Relaxed crystal structures

PdB3 (P63/mmc), relaxed in r2SCAN:
{"group": "P6_3/mmc", "cell": {"a": 2.877, "c": 9.392}, "sites": [["Pd", "2b", 0, 0, 0.25], ["B", "2a", 0, 0, 0], ["B", "4f", "1/3", "2/3", 0.0653]]}

PdB3 (C2/m), relaxed in r2SCAN:
{"group": "C2/m", "cell": {"a": 8.264, "b": 4.782, "c": 7.46, "beta": 106.92}, "sites": [["Pd", "4i", 0.0872, 0, 0.1802], ["Pd", "4i", 0.2667, 0, 0.8858], ["B", "4i", 0.2916, 0, 0.4592], ["B", "4i", 0.4284, 0, 0.7008], ["B", "8j", 0.0879, 0.2033, 0.4581], ["B", "8j", 0.1145, 0.3147, 0.7008]]}

PdB3 (P-3), relaxed in r2SCAN:
{"group": "P-3", "cell": {"a": 4.94, "c": 31.596}, "sites": [["Pd", "6g", 0.3366, 0.0307, 0.3021], ["Pd", "6g", 0.6558, 0.0036, 0.3797], ["Pd", "6g", 0.3376, 0.0005, 0.4584], ["B", "2d", "1/3", "2/3", 0.5001], ["B", "2c", 0, 0, 0.4157], ["B", "2d", "1/3", "2/3", 0.3373], ["B", "6g", 0.215, 0.7845, 0.109], ["B", "6g", 0.4513, 0.5486, 0.0229], ["B", "6g", 0.529, 0.4712, 0.0755], ["B", "6g", 0.1377, 0.8621, 0.0563], ["B", "6g", 0.8863, 0.1192, 0.2401], ["B", "6g", 0.117, 0.8816, 0.1548], ["B", "6g", 0.1954, 0.8019, 0.2074], ["B", "6g", 0.8042, 0.1971, 0.1883]]}

PdB3 (P-1), relaxed in r2SCAN:
{"group": "P-1", "cell": {"a": 5.07, "b": 5.068, "c": 30.864, "alpha": 93.05, "beta": 91.54, "gamma": 58.1}, "sites": [["Pd", "2i", 0.0192, 0.0871, 0.2927], ["Pd", "2i", 0.3478, 0.4072, 0.3022], ["Pd", "2i", 0.7014, 0.7516, 0.3036], ["Pd", "2i", 0.3434, 0.1159, 0.3788], ["Pd", "2i", 0.6679, 0.443, 0.379], ["Pd", "2i", -0.0045, 0.8084, 0.3789], ["Pd", "2i", -0.0046, 0.1587, 0.4596], ["Pd", "2i", 0.3356, 0.4897, 0.4573], ["Pd", "2i", 0.6572, 0.8315, 0.4583], ["B", "2i", 0.3355, 0.7747, 0.3375], ["B", "2i", -0.0051, 0.4782, 0.4155], ["B", "2i", 0.3378, 0.8292, 0.5001], ["B", "2i", 0.2806, 0.3178, 0.1099], ["B", "2i", 0.0632, 0.07, 0.0201], ["B", "2i", 0.0784, 0.1168, 0.1132], ["B", "2i", 0.2654, 0.2712, 0.0171], ["B", "2i", 0.4671, 0.9122, 0.0939], ["B", "2i", 0.8764, 0.476, 0.0364], ["B", "2i", 0.8803, 0.4991, 0.0939], ["B", "2i", 0.4636, 0.8886, 0.0364], ["B", "2i", 0.185, 0.8524, 0.0663], ["B", "2i", 0.1589, 0.5357, 0.0638], ["B", "2i", 0.83, 0.2074, 0.0663], ["B", "2i", 0.5141, 0.1805, 0.0638], ["B", "2i", 0.6104, 0.6938, 0.2388], ["B", "2i", 0.4072, 0.4582, 0.1499], ["B", "2i", 0.4185, 0.5012, 0.2406], ["B", "2i", 0.6093, 0.6599, 0.1473], ["B", "2i", 0.8175, 0.2904, 0.2238], ["B", "2i", 0.2198, 0.864, 0.1661], ["B", "2i", 0.2134, 0.8939, 0.2236], ["B", "2i", 0.8073, 0.2766, 0.1661], ["B", "2i", 0.5285, 0.2373, 0.1958], ["B", "2i", 0.5025, 0.9226, 0.1941], ["B", "2i", 0.1702, 0.5955, 0.1957], ["B", "2i", 0.8559, 0.5695, 0.1942]]}

PdB3 (P4/mmm), relaxed in r2SCAN:
{"group": "P4/mmm", "cell": {"a": 4.296, "c": 4.342}, "sites": [["Pd", "2f", 0, 0.5, 0], ["B", "2h", 0.5, 0.5, 0.2102], ["B", "4o", 0.1983, 0.5, 0.5]]}

PdB3 (P-1), relaxed in r2SCAN:
{"group": "P-1", "cell": {"a": 4.907, "b": 4.912, "c": 31.792, "alpha": 91.39, "beta": 86.37, "gamma": 120.01}, "sites": [["Pd", "2i", 0.5394, 0.3267, 0.2838], ["Pd", "2i", 0.2042, 0.6644, 0.3018], ["Pd", "2i", 0.868, -0.0046, 0.3039], ["Pd", "2i", 0.2253, 0.0033, 0.3755], ["Pd", "2i", 0.903, 0.3538, 0.3803], ["Pd", "2i", 0.5744, 0.6675, 0.3791], ["Pd", "2i", 0.8586, 0.0031, 0.4579], ["Pd", "2i", 0.1831, 0.6681, 0.4589], ["Pd", "2i", 0.5198, 0.3415, 0.4574], ["B", "2i", 0.2517, 0.3594, 0.3375], ["B", "2i", 0.5358, 0.0013, 0.4156], ["B", "2i", 0.1711, 0.3335, 0.5004], ["B", "2i", 0.1673, 0.7781, 0.1086], ["B", "2i", 0.1672, 0.4234, 0.1086], ["B", "2i", 0.5223, 0.7782, 0.1086], ["B", "2i", 0.4417, 0.547, 0.0229], ["B", "2i", 0.4417, 0.9019, 0.0229], ["B", "2i", 0.0865, 0.5469, 0.0229], ["B", "2i", 0.4965, 0.466, 0.0753], ["B", "2i", 0.4964, 0.0541, 0.0753], ["B", "2i", 0.9077, 0.4657, 0.0753], ["B", "2i", 0.1124, 0.8591, 0.0562], ["B", "2i", 0.1125, 0.2711, 0.0562], ["B", "2i", 0.701, 0.8593, 0.0561], ["B", "2i", 0.7711, 0.1074, 0.2405], ["B", "2i", 0.7711, 0.7381, 0.2405], ["B", "2i", 0.1411, 0.1071, 0.2405], ["B", "2i", 0.05, 0.8728, 0.1542], ["B", "2i", 0.05, 0.2259, 0.1543], ["B", "2i", 0.6968, 0.8726, 0.1542], ["B", "2i", 0.106, 0.7903, 0.2067], ["B", "2i", 0.1062, 0.3792, 0.2067], ["B", "2i", 0.5161, 0.7896, 0.2067], ["B", "2i", 0.7209, 0.1841, 0.1876], ["B", "2i", 0.721, 0.595, 0.1873], ["B", "2i", 0.3116, 0.185, 0.1873]]}

PdB3 (P1), relaxed in r2SCAN:
{"group": "P1", "cell": {"a": 5.043, "b": 5.059, "c": 31.057, "alpha": 93.68, "beta": 92.2, "gamma": 58.09}, "sites": [["Pd", "1a", 0, 0.095, 0.294], ["Pd", "1a", 0.3421, 0.4518, 0.3081], ["Pd", "1a", 0.6788, 0.777, 0.3114], ["Pd", "1a", 0.3497, 0.147, 0.3866], ["Pd", "1a", 0.6723, 0.4831, 0.3883], ["Pd", "1a", 0.0138, 0.8274, 0.3963], ["Pd", "1a", -0.0002, 0.1683, 0.4704], ["Pd", "1a", 0.3578, 0.4828, 0.4699], ["Pd", "1a", 0.6773, 0.8397, 0.4707], ["Pd", "1a", 0.036, 0.9209, 0.7141], ["Pd", "1a", 0.7152, 0.5817, 0.7049], ["Pd", "1a", 0.3618, 0.267, 0.7019], ["Pd", "1a", 0.6753, 0.9023, 0.6273], ["Pd", "1a", 0.3515, 0.556, 0.6277], ["Pd", "1a", 1.0012, 0.2214, 0.628], ["Pd", "1a", 0.0027, 0.8614, 0.5481], ["Pd", "1a", 0.6789, 0.5091, 0.5498], ["Pd", "1a", 0.3578, 0.1852, 0.5495], ["B", "1a", 0.7375, 0.1094, 0.3461], ["B", "1a", 0.2798, 0.8367, 0.3461], ["B", "1a", 1.0137, 0.4763, 0.4315], ["B", "1a", 0.3466, 0.8395, 0.5098], ["B", "1a", 0.0124, 0.5387, 0.5887], ["B", "1a", 0.3418, 0.9075, 0.669], ["B", "1a", 0.3113, 0.3445, 0.1143], ["B", "1a", 0.0891, 0.093, 0.0248], ["B", "1a", 0.1086, 0.1434, 0.1174], ["B", "1a", 0.2919, 0.2941, 0.0219], ["B", "1a", 0.4982, 0.9377, 0.0983], ["B", "1a", 0.9023, 0.5, 0.0411], ["B", "1a", 0.9091, 0.5258, 0.0983], ["B", "1a", 0.4914, 0.9119, 0.0411], ["B", "1a", 0.2135, 0.8773, 0.0708], ["B", "1a", 0.1872, 0.5605, 0.0683], ["B", "1a", 0.8581, 0.2328, 0.0709], ["B", "1a", 0.5426, 0.2049, 0.0683], ["B", "1a", 0.6475, 0.7265, 0.2428], ["B", "1a", 0.4389, 0.4868, 0.1541], ["B", "1a", 0.453, 0.5352, 0.2456], ["B", "1a", 0.6424, 0.6886, 0.1516], ["B", "1a", 0.8575, 0.3198, 0.2271], ["B", "1a", 0.2524, 0.8932, 0.1699], ["B", "1a", 0.2458, 0.9296, 0.2268], ["B", "1a", 0.84, 0.3059, 0.17], ["B", "1a", 0.5622, 0.2695, 0.2], ["B", "1a", 0.5365, 0.9539, 0.1983], ["B", "1a", 0.205, 0.6265, 0.1997], ["B", "1a", 0.8907, 0.5996, 0.1983], ["B", "1a", 0.7392, 0.6995, 0.8954], ["B", "1a", 0.9614, 0.9511, 0.9848], ["B", "1a", 0.942, 0.9003, 0.8922], ["B", "1a", 0.7587, 0.7501, 0.9878], ["B", "1a", 0.5527, 0.1062, 0.9114], ["B", "1a", 0.1482, 0.544, 0.9686], ["B", "1a", 0.1414, 0.5184, 0.9114], ["B", "1a", 0.5591, 0.1323, 0.9686], ["B", "1a", 0.8372, 0.1667, 0.9388], ["B", "1a", 0.8634, 0.4836, 0.9414], ["B", "1a", 0.1925, 0.8113, 0.9388], ["B", "1a", 0.508, 0.8392, 0.9414], ["B", "1a", 0.4038, 0.3166, 0.7676], ["B", "1a", 0.6116, 0.5571, 0.8555], ["B", "1a", 0.5954, 0.5106, 0.7647], ["B", "1a", 0.4089, 0.3555, 0.8582], ["B", "1a", 0.1954, 0.7229, 0.7821], ["B", "1a", 0.7993, 0.1503, 0.8395], ["B", "1a", 0.8037, 0.1172, 0.7822], ["B", "1a", 0.2098, 0.7385, 0.8395], ["B", "1a", 0.4875, 0.7752, 0.8098], ["B", "1a", 0.5143, 0.0903, 0.8117], ["B", "1a", 0.8457, 0.4175, 0.8099], ["B", "1a", 0.16, 0.4447, 0.8116]]}

PdB3 (P-3m1), relaxed in r2SCAN:
{"group": "P-3m1", "cell": {"a": 2.923, "c": 19.252}, "sites": [["Pd", "2c", 0, 0, 0.2432], ["Pd", "2d", "1/3", "2/3", 0.365], ["B", "2c", 0, 0, 0.0429], ["B", "2c", 0, 0, 0.1269], ["B", "2d", "1/3", "2/3", 0.0869], ["B", "2d", "1/3", "2/3", 0.1742], ["B", "2d", "1/3", "2/3", 0.4802], ["B", "2d", "1/3", "2/3", 0.5668]]}

B (R-3m), relaxed in r2SCAN:
{"group": "R-3m", "cell": {"a": 2.853, "c": 12.44}, "sites": [["B", "6c", 0, 0, 0.0663], ["B", "6c", 0, 0, 0.198]]}
